Relaxed surfaces of CsKHf4Sb4ON (P4/mmm)

Miller indices refer to the conventional cell with roughly a = 6.2 Å, c = 8.6 Å. A slab's termination, or an adsorbate's site, needn't be the most stable one. Unless it was free, the lattice is the bulk crystal's, which may come from another functional.

A (001) slab with Cs2 beyond the crystal's formula (6 Cs, 16 Hf, 4 K, 4 N, 4 O and 16 Sb atoms), relaxed in r2SCAN:
50
Lattice="8.7558 0 0 0 8.7558 0 0 0 33.5353" pbc="T T F"
Cs 0 0 8.462
Cs 4.378 4.378 8.462
K 0 4.378 9.261
Sb 2.225 2.153 10.475
Sb 6.53 2.153 10.475
Sb 2.225 6.603 10.475
Sb 6.53 6.603 10.475
O 0 0 12.521
Hf 2.228 0 12.546
Hf 6.527 0 12.546
Hf 4.378 2.15 12.546
Hf 0 2.219 12.524
N 0 4.378 12.469
Hf 2.159 4.378 12.524
O 4.378 4.378 12.521
Hf 6.597 4.378 12.524
Hf 0 6.537 12.524
Hf 4.378 6.606 12.546
N 4.378 0 12.56
Sb 2.178 2.199 14.534
Sb 6.577 2.199 14.534
Sb 2.178 6.556 14.534
Sb 6.577 6.556 14.534
Cs 0 0 16.768
K 4.378 0 16.768
K 0 4.378 16.768
Cs 4.378 4.378 16.768
Sb 2.178 2.199 19.001
Sb 6.577 2.199 19.001
Sb 2.178 6.556 19.001
Sb 6.577 6.556 19.001
O 0 0 21.015
Hf 2.228 0 20.989
N 4.378 0 20.976
Hf 6.527 0 20.989
Hf 4.378 2.15 20.989
Hf 0 2.219 21.012
Hf 2.159 4.378 21.012
O 4.378 4.378 21.015
Hf 6.597 4.378 21.012
Hf 0 6.537 21.012
Hf 4.378 6.606 20.989
N 0 4.378 21.066
Sb 2.225 2.153 23.06
Sb 6.53 2.153 23.06
Sb 2.225 6.603 23.06
Sb 6.53 6.603 23.06
K 0 4.378 24.274
Cs 0 0 25.074
Cs 4.378 4.378 25.074

A (001) slab with K2 beyond the crystal's formula (4 Cs, 16 Hf, 6 K, 4 N, 4 O and 16 Sb atoms), relaxed in r2SCAN:
50
Lattice="6.1913 0 0 0 12.3825 0 0 0 33.5353" pbc="T T F"
Cs 0 6.191 8.47
K 3.096 2.98 9.094
K 3.096 9.402 9.094
Sb 3.096 6.191 10.442
Sb 3.096 0 10.502
Sb 0 3.067 10.467
Sb 0 9.316 10.467
O 0 0 12.544
Hf 1.571 1.564 12.532
Hf 4.62 1.564 12.532
N 3.096 3.095 12.496
Hf 1.569 4.615 12.526
Hf 4.622 4.615 12.526
O 0 6.191 12.503
Hf 1.569 7.768 12.526
Hf 4.622 7.768 12.526
N 3.096 9.288 12.496
Hf 1.571 10.818 12.532
Hf 4.62 10.818 12.532
Sb 3.096 0 14.543
Sb 0 3.106 14.529
Sb 3.096 6.191 14.517
Sb 0 9.277 14.529
Cs 0 0 16.768
K 3.096 3.092 16.768
Cs 0 6.191 16.768
K 3.096 9.29 16.768
Sb 3.096 0 18.992
Sb 0 3.106 19.006
Sb 3.096 6.191 19.019
Sb 0 9.277 19.006
O 0 0 20.991
Hf 1.571 1.564 21.003
Hf 4.62 1.564 21.003
N 3.096 3.095 21.039
Hf 1.569 4.615 21.009
Hf 4.622 4.615 21.009
O 0 6.191 21.033
Hf 1.569 7.768 21.009
Hf 4.622 7.768 21.009
N 3.096 9.288 21.039
Hf 1.571 10.818 21.003
Hf 4.62 10.818 21.003
Sb 3.096 0 23.034
Sb 0 3.067 23.068
Sb 3.096 6.191 23.093
Sb 0 9.316 23.068
K 3.096 2.98 24.442
K 3.096 9.402 24.442
Cs 0 6.191 25.065

A (001) slab (4 Cs, 16 Hf, 4 K, 4 N, 4 O and 16 Sb atoms), relaxed in r2SCAN:
48
Lattice="8.7558 0 0 0 8.7558 0 0 0 33.5353" pbc="T T F"
Cs 0 0 8.391
K 4.378 0 9.109
Sb 2.163 2.252 10.441
Sb 6.593 2.252 10.441
Sb 2.163 6.504 10.441
Sb 6.593 6.504 10.441
Hf 2.219 0 12.444
N 4.378 0 12.407
Hf 6.537 0 12.444
Hf 4.378 2.161 12.445
Hf 4.378 6.595 12.445
O 0 0 12.47
Hf 0 2.228 12.503
N 0 4.378 12.535
Hf 2.154 4.378 12.517
O 4.378 4.378 12.5
Hf 6.601 4.378 12.517
Hf 0 6.528 12.503
Sb 2.206 2.165 14.497
Sb 6.55 2.165 14.497
Sb 2.206 6.591 14.497
Sb 6.55 6.591 14.497
Cs 0 0 16.768
K 4.378 0 16.768
K 0 4.378 16.768
Cs 4.378 4.378 16.768
Sb 2.206 2.165 19.038
Sb 6.55 2.165 19.038
Sb 2.206 6.591 19.038
Sb 6.55 6.591 19.038
Hf 0 2.228 21.032
N 0 4.378 21
Hf 2.154 4.378 21.018
O 4.378 4.378 21.035
Hf 6.601 4.378 21.018
Hf 0 6.528 21.032
O 0 0 21.065
Hf 2.219 0 21.092
N 4.378 0 21.129
Hf 6.537 0 21.092
Hf 4.378 2.161 21.09
Hf 4.378 6.595 21.09
Sb 2.163 2.252 23.094
Sb 6.593 2.252 23.094
Sb 2.163 6.504 23.094
Sb 6.593 6.504 23.094
K 4.378 0 24.426
Cs 0 0 25.145

A (001) slab (4 Cs, 16 Hf, 4 K, 4 N, 4 O and 16 Sb atoms), relaxed in r2SCAN:
48
Lattice="6.1913 0 0 0 12.3825 0 0 0 33.5353" pbc="T T F"
Cs 0 12.155 8.375
K 3.096 3.222 9.042
Sb 0 3.086 10.435
Sb 3.096 12.362 10.445
Sb 3.096 6.248 10.475
Sb 0 9.24 10.492
Hf 1.571 1.569 12.505
Hf 4.62 1.569 12.505
N 3.096 3.097 12.47
Hf 1.575 4.633 12.486
Hf 4.616 4.633 12.486
O 0 6.182 12.514
Hf 1.572 7.757 12.497
Hf 4.62 7.757 12.497
N 3.096 9.284 12.521
Hf 1.568 10.792 12.5
Hf 4.623 10.792 12.5
O 0 12.378 12.5
Sb 3.096 0.004 14.505
Sb 0 3.093 14.496
Sb 3.096 6.174 14.53
Sb 0 9.291 14.538
K 3.096 9.271 16.741
Cs 0 0 16.768
K 3.096 3.112 16.794
Cs 0 6.191 16.768
Sb 0 3.092 18.997
Sb 3.096 6.208 19.005
Sb 0 9.289 19.039
Sb 3.096 12.378 19.03
O 0 0.004 21.035
Hf 1.568 1.59 21.035
Hf 4.623 1.59 21.035
N 3.096 3.099 21.015
Hf 1.572 4.625 21.038
Hf 4.62 4.625 21.038
O 0 6.2 21.021
Hf 1.575 7.749 21.049
Hf 4.616 7.749 21.049
Hf 1.571 10.813 21.03
Hf 4.62 10.813 21.03
N 3.096 9.286 21.065
Sb 0 3.142 23.044
Sb 3.096 0.021 23.091
Sb 3.096 6.135 23.06
Sb 0 9.297 23.1
K 3.096 9.16 24.493
Cs 0 0.228 25.161

A (001) slab with CsK beyond the crystal's formula (2 Cs, 4 Hf, 2 K, 1 N, 1 O and 4 Sb atoms), relaxed in r2SCAN:
14
Lattice="6.1913 0 0 0 6.1913 0 0 0 24.9576" pbc="T T F"
Cs 0 0 8.365
K 3.096 3.096 9.097
Sb 3.096 0 10.435
Sb 0 3.096 10.435
O 0 0 12.479
Hf 1.567 1.567 12.479
Hf 4.624 1.567 12.479
N 3.096 3.096 12.479
Hf 1.567 4.624 12.479
Hf 4.624 4.624 12.479
Sb 3.096 0 14.523
Sb 0 3.096 14.523
K 3.096 3.096 15.861
Cs 0 0 16.593

A (001) slab with Cs2Hf4NSb4O beyond the crystal's formula (3 Cs, 8 Hf, 1 K, 2 N, 2 O and 8 Sb atoms), relaxed in r2SCAN:
24
Lattice="6.1913 0 0 0 6.1913 0 0 0 33.5353" pbc="T T F"
Cs 0 0 8.409
Sb 3.096 0 10.453
Sb 0 3.096 10.453
O 0 0 12.49
Hf 1.575 1.575 12.487
Hf 4.616 1.575 12.487
N 3.096 3.096 12.503
Hf 1.575 4.616 12.487
Hf 4.616 4.616 12.487
Sb 3.096 0 14.505
Sb 0 3.096 14.505
Cs 0 0 16.768
K 3.096 3.096 16.768
Sb 3.096 0 19.03
Sb 0 3.096 19.03
O 0 0 21.045
Hf 1.575 1.575 21.048
Hf 4.616 1.575 21.048
N 3.096 3.096 21.033
Hf 1.575 4.616 21.048
Hf 4.616 4.616 21.048
Sb 3.096 0 23.082
Sb 0 3.096 23.082
Cs 0 0 25.126

A (001) slab with Hf4K2NSb4O beyond the crystal's formula (1 Cs, 8 Hf, 3 K, 2 N, 2 O and 8 Sb atoms), relaxed in r2SCAN:
24
Lattice="6.1913 0 0 0 6.1913 0 0 0 33.5353" pbc="T T F"
K 3.096 3.096 8.937
Sb 3.096 0 10.448
Sb 0 3.096 10.448
O 0 0 12.497
Hf 1.569 1.569 12.482
Hf 4.622 1.569 12.482
N 3.096 3.096 12.468
Hf 1.569 4.622 12.482
Hf 4.622 4.622 12.482
Sb 3.096 0 14.504
Sb 0 3.096 14.504
Cs 0 0 16.768
K 3.096 3.096 16.768
Sb 3.096 0 19.031
Sb 0 3.096 19.031
O 0 0 21.038
Hf 1.569 1.569 21.054
Hf 4.622 1.569 21.054
N 3.096 3.096 21.067
Hf 1.569 4.622 21.054
Hf 4.622 4.622 21.054
Sb 3.096 0 23.087
Sb 0 3.096 23.087
K 3.096 3.096 24.598
